Relaxed structures: Fm-3m MgO(100) on F-43m InSb(100)

5 cells of MgO(100) on 2 of InSb(100), with [031] along [001]; the film is strained by −1.4% and −1.4% in the plane and +1.0% along its normal. The learned potential PET-MAD placed the film on the substrate, for up to three pairs of terminations. DFT then relaxed up to 6 Å on each side of the interface, with the rest of the substrate held and the rest of the film rigid, and the same atoms of each slab alone.

The interface (14 In, 45 Mg, 45 O and 14 Sb atoms), relaxed in r2SCAN+rVV10:
118
Lattice="4.6157 4.6157 0 -4.6157 4.6157 0 0 0 53.76" pbc="T T F"
Sb -0.364 2.307 7.016
In -2.288 6.902 7.041
Sb 0.401 6.923 7.018
In -4.61 4.614 8.713
In 0.002 4.613 8.711
Sb -2.303 4.629 10.37
Sb 2.312 4.602 10.367
In -2.308 2.308 11.983
In 2.308 2.308 11.983
Sb 0 2.308 13.615
Sb 0 6.923 13.615
In 0 0 15.247
In 0 4.616 15.247
Sb -2.308 4.616 16.879
Sb 2.308 4.616 16.879
In -2.308 2.308 18.511
In 2.308 2.308 18.511
Sb 0 2.308 20.142
Sb 0 6.923 20.142
In 0 0 21.774
In 0 4.616 21.774
Sb -2.298 4.602 23.39
Sb 2.299 4.636 23.391
In 2.309 2.312 24.985
In -2.305 2.312 25.054
Sb 0.039 1.945 26.705
Sb -0.035 7.302 26.701
In 0.005 4.625 27.295
O 0.012 4.633 29.648
Mg 0.011 0.018 29.847
Mg 0.943 2.74 29.865
Mg -1.868 3.689 29.943
O 2.759 3.729 29.898
O -2.736 5.539 29.898
Mg 1.891 5.579 29.941
Mg -0.919 6.528 29.862
O -0.917 1.873 29.961
O 0.94 7.395 29.959
O 0.012 0.018 32.034
Mg -0.904 1.859 32.024
O 0.933 2.804 32.01
O -1.816 3.721 32.029
Mg 2.785 3.709 32.006
O 1.839 5.548 32.029
Mg -2.761 5.559 32.006
O -0.909 6.464 32.009
Mg 0.927 7.409 32.024
Mg 0.012 4.634 32.065
Mg 0.012 0.019 34.135
O -0.912 1.867 34.14
Mg 0.938 2.786 34.14
Mg -1.837 3.712 34.142
O 2.781 3.709 34.138
O 0.012 4.634 34.149
O -2.757 5.56 34.138
Mg 1.861 5.557 34.142
Mg -0.914 6.483 34.14
O 0.935 7.402 34.14
O 0.012 0.019 36.256
Mg -0.911 1.865 36.256
O 0.935 2.788 36.256
O -1.835 3.712 36.256
Mg 2.781 3.712 36.256
Mg 0.012 4.635 36.256
Mg -2.758 5.558 36.256
O 1.858 5.558 36.256
O -0.911 6.481 36.256
Mg 0.935 7.404 36.256
Mg 0.012 0.019 38.37
O -0.911 1.865 38.37
Mg 0.935 2.788 38.37
Mg -1.835 3.712 38.37
O 2.781 3.712 38.37
O 0.012 4.635 38.37
O -2.758 5.558 38.37
Mg 1.858 5.558 38.37
Mg -0.911 6.481 38.37
O 0.935 7.404 38.37
O 0.012 0.019 40.483
Mg -0.911 1.865 40.483
O 0.935 2.788 40.483
O -1.835 3.712 40.483
Mg 2.781 3.712 40.483
Mg 0.012 4.635 40.483
Mg -2.758 5.558 40.483
O 1.858 5.558 40.483
O -0.911 6.481 40.483
Mg 0.935 7.404 40.483
Mg 0.011 0.019 42.599
O -0.913 1.865 42.58
Mg 0.934 2.789 42.599
Mg -1.836 3.712 42.599
O 2.78 3.712 42.58
O 0.01 4.635 42.58
O -2.759 5.558 42.58
Mg 1.857 5.558 42.599
Mg -0.912 6.481 42.599
O 0.933 7.404 42.58
O 0.009 0.019 44.689
Mg -0.913 1.866 44.709
O 0.932 2.789 44.689
O -1.837 3.712 44.689
Mg 2.779 3.712 44.709
Mg 0.01 4.635 44.709
Mg -2.76 5.558 44.709
O 1.856 5.558 44.689
O -0.914 6.481 44.689
Mg 0.933 7.405 44.709
Mg 0.01 0.02 46.814
O -0.913 1.866 46.826
Mg 0.933 2.789 46.814
Mg -1.836 3.712 46.814
O 2.779 3.712 46.826
O 0.01 4.636 46.826
O -2.76 5.559 46.826
Mg 1.856 5.559 46.814
Mg -0.913 6.482 46.814
O 0.933 7.405 46.826

The strained slab of Fm-3m MgO(100) alone (45 Mg and 45 O atoms), relaxed in r2SCAN+rVV10:
90
Lattice="4.6157 4.6157 0 -4.6157 4.6157 0 0 0 30.24" pbc="T T F"
O -0.909 1.868 6.629
O 2.783 3.714 6.629
O 0.014 4.637 6.629
O -2.756 5.56 6.629
O 0.937 7.407 6.629
Mg 0.014 0.021 6.668
Mg 0.937 2.791 6.668
Mg -1.832 3.714 6.668
Mg 1.86 5.56 6.668
Mg -0.909 6.483 6.668
O 0.014 0.021 8.773
Mg -0.909 1.868 8.767
O 0.937 2.791 8.773
O -1.832 3.714 8.773
Mg 2.783 3.714 8.767
Mg 0.014 4.637 8.766
Mg -2.756 5.56 8.766
O 1.86 5.56 8.773
O -0.909 6.483 8.773
Mg 0.937 7.406 8.766
Mg 0.014 0.021 10.889
O -0.909 1.868 10.888
Mg 0.937 2.791 10.889
Mg -1.832 3.714 10.889
O 2.783 3.714 10.888
O 0.014 4.637 10.888
O -2.755 5.56 10.888
Mg 1.86 5.56 10.889
Mg -0.909 6.483 10.889
O 0.937 7.406 10.888
O 0.014 0.021 13.007
Mg -0.909 1.867 13.007
O 0.937 2.791 13.007
O -1.832 3.714 13.007
Mg 2.784 3.714 13.007
Mg 0.014 4.637 13.007
Mg -2.755 5.56 13.007
O 1.861 5.56 13.007
O -0.909 6.483 13.007
Mg 0.937 7.406 13.007
Mg 0.014 0.021 15.12
O -0.909 1.867 15.12
Mg 0.937 2.791 15.12
Mg -1.832 3.714 15.12
O 2.784 3.714 15.12
O 0.014 4.637 15.12
O -2.755 5.56 15.12
Mg 1.861 5.56 15.12
Mg -0.909 6.483 15.12
O 0.937 7.406 15.12
O 0.014 0.021 17.233
Mg -0.909 1.867 17.233
O 0.937 2.791 17.233
O -1.832 3.714 17.233
Mg 2.784 3.714 17.233
Mg 0.014 4.637 17.233
Mg -2.755 5.56 17.233
O 1.861 5.56 17.233
O -0.909 6.483 17.233
Mg 0.937 7.406 17.233
Mg 0.013 0.021 19.35
O -0.91 1.868 19.331
Mg 0.936 2.791 19.35
Mg -1.833 3.714 19.35
O 2.782 3.714 19.331
O 0.013 4.637 19.331
O -2.757 5.56 19.331
Mg 1.859 5.56 19.35
Mg -0.91 6.483 19.35
O 0.936 7.406 19.331
O 0.012 0.022 21.44
O 0.935 2.791 21.44
O -1.835 3.714 21.44
O 1.858 5.56 21.44
O -0.911 6.484 21.44
Mg -0.911 1.868 21.459
Mg 2.782 3.714 21.459
Mg 0.012 4.638 21.459
Mg -2.757 5.561 21.459
Mg 0.935 7.407 21.459
Mg 0.012 0.022 23.564
O -0.911 1.869 23.576
Mg 0.935 2.792 23.564
Mg -1.834 3.715 23.564
O 2.782 3.715 23.576
O 0.012 4.638 23.576
O -2.757 5.561 23.576
Mg 1.859 5.561 23.564
Mg -0.911 6.484 23.564
O 0.935 7.407 23.576

The interface (14 In, 45 Mg, 45 O and 14 Sb atoms), relaxed in r2SCAN+rVV10:
118
Lattice="4.6157 4.6157 0 -4.6157 4.6157 0 0 0 57.6" pbc="T T F"
Sb 0.006 2.305 7.134
In 0.005 0.554 9.241
In 0.006 4.045 9.245
Sb -2.301 4.619 10.77
Sb 2.311 4.62 10.772
In -2.288 6.929 12.43
In 2.287 6.929 12.429
Sb 0 2.308 14.052
Sb 0 6.923 14.052
In 0 0 15.684
In 0 4.616 15.684
Sb -2.308 4.616 17.316
Sb 2.308 4.616 17.316
In -2.308 2.308 18.948
In 2.308 2.308 18.948
Sb 0 2.308 20.58
Sb 0 6.923 20.58
In 0 0 22.212
In 0 4.616 22.212
Sb -2.308 4.616 23.844
Sb 2.308 4.616 23.844
In -2.29 6.938 25.473
In 2.288 6.91 25.466
Sb -0.007 2.296 27.08
Sb 0.004 6.907 27.14
In -4.004 4.627 28.637
In -0.645 4.571 28.637
Sb -2.328 4.687 30.794
Mg 0.069 2.354 33.589
Mg -2.702 3.253 33.59
O 1.91 3.282 33.569
O -0.853 4.204 33.561
Mg 3.758 4.194 33.603
O -3.624 5.119 33.557
Mg 0.996 5.126 33.603
O 2.845 6.037 33.568
Mg -1.772 6.067 33.597
O 0.069 6.968 33.577
O 0.069 2.352 35.701
O -2.698 3.275 35.703
Mg 1.913 3.276 35.702
Mg -0.856 4.2 35.702
O 3.764 4.199 35.707
Mg -3.621 5.12 35.704
O 0.991 5.122 35.708
O -1.779 6.045 35.704
Mg 2.841 6.044 35.701
Mg 0.07 6.968 35.703
Mg 0.069 2.352 37.823
Mg -2.7 3.275 37.823
O 1.915 3.275 37.821
O -0.854 4.198 37.821
Mg 3.762 4.199 37.824
O -3.623 5.122 37.821
Mg 0.992 5.122 37.824
Mg -1.777 6.045 37.824
O 2.839 6.045 37.821
O 0.069 6.968 37.822
O 0.069 2.352 39.941
O -2.7 3.275 39.941
Mg 1.915 3.275 39.941
Mg -0.854 4.198 39.941
O 3.762 4.198 39.941
Mg -3.623 5.122 39.941
O 0.992 5.122 39.941
O -1.777 6.045 39.941
Mg 2.839 6.045 39.941
Mg 0.069 6.968 39.941
Mg 0.069 2.352 42.054
Mg -2.7 3.275 42.054
O 1.915 3.275 42.054
O -0.854 4.198 42.054
Mg 3.762 4.198 42.054
O -3.623 5.122 42.054
Mg 0.992 5.122 42.054
Mg -1.777 6.045 42.054
O 2.839 6.045 42.054
O 0.069 6.968 42.054
O 0.069 2.352 44.168
O -2.7 3.275 44.168
Mg 1.915 3.275 44.168
Mg -0.854 4.198 44.168
O 3.762 4.198 44.168
Mg -3.623 5.122 44.168
O 0.992 5.122 44.168
O -1.777 6.045 44.168
Mg 2.839 6.045 44.168
Mg 0.069 6.968 44.168
Mg 0.068 2.352 46.284
Mg -2.701 3.275 46.284
O 1.914 3.275 46.265
O -0.856 4.199 46.265
Mg 3.761 4.199 46.284
O -3.625 5.122 46.265
Mg 0.991 5.122 46.284
Mg -1.778 6.045 46.284
O 2.837 6.045 46.265
O 0.068 6.968 46.265
O 0.067 2.353 48.374
O -2.703 3.276 48.374
Mg 1.913 3.276 48.393
Mg -0.856 4.199 48.393
O 3.759 4.199 48.374
Mg -3.625 5.122 48.393
O 0.99 5.122 48.374
O -1.78 6.045 48.374
Mg 2.837 6.045 48.393
Mg 0.067 6.968 48.393
Mg 0.067 2.353 50.498
Mg -2.702 3.276 50.498
O 1.913 3.276 50.511
O -0.856 4.199 50.511
Mg 3.76 4.199 50.498
O -3.625 5.122 50.511
Mg 0.99 5.122 50.498
Mg -1.779 6.045 50.498
O 2.837 6.046 50.511
O 0.067 6.969 50.511
